Relaxed crystal structures

Au2Se3 (Fdd2), relaxed in r2SCAN+rVV10:
{"group": "Fdd2", "cell": {"a": 12.85, "b": 16.558, "c": 5.297}, "sites": [["Au", "16b", 0.0174, 0.2308, 0], ["Se", "8a", 0, 0, 0.2748], ["Se", "16b", 0.1162, 0.0689, -0.0023]]}

Cu2S3 (Fdd2), relaxed in r2SCAN+rVV10:
{"group": "Fdd2", "cell": {"a": 11.53, "b": 14.568, "c": 4.325}, "sites": [["Cu", "16b", 0.0442, 0.2084, 0], ["S", "8a", 0, 0, 0.3279], ["S", "16b", 0.1224, 0.0643, 0.0364]]}

Au2S3 (Fdd2), relaxed in r2SCAN+rVV10:
{"group": "Fdd2", "cell": {"a": 12.003, "b": 15.847, "c": 5.362}, "sites": [["Au", "16b", 0.0182, 0.2295, 0], ["S", "8a", 0, 0, 0.2297], ["S", "16b", 0.1145, 0.0615, -0.0024]]}

Ag2Se3 (Fdd2), relaxed in r2SCAN+rVV10:
{"group": "Fdd2", "cell": {"a": 12.737, "b": 17.848, "c": 4.347}, "sites": [["Ag", "16b", 0.0552, 0.2136, 0], ["Se", "8a", 0, 0, 0.4061], ["Se", "16b", 0.1141, 0.0708, 0.0749]]}

Au2S3 (C2), relaxed in r2SCAN+rVV10:
{"group": "C2", "cell": {"a": 11.977, "b": 5.376, "c": 9.697, "beta": 125.93}, "sites": [["Au", "4c", 0.2464, 0.3621, 0.9581], ["Au", "4c", 0.7872, 0.25, 0.5412], ["S", "2a", 0, 0.3364, 0], ["S", "2b", 0, 0.7306, 0.5], ["S", "4c", 0.0544, 1.1046, 0.8743], ["S", "4c", 0.8275, 0.4964, 0.3784]]}
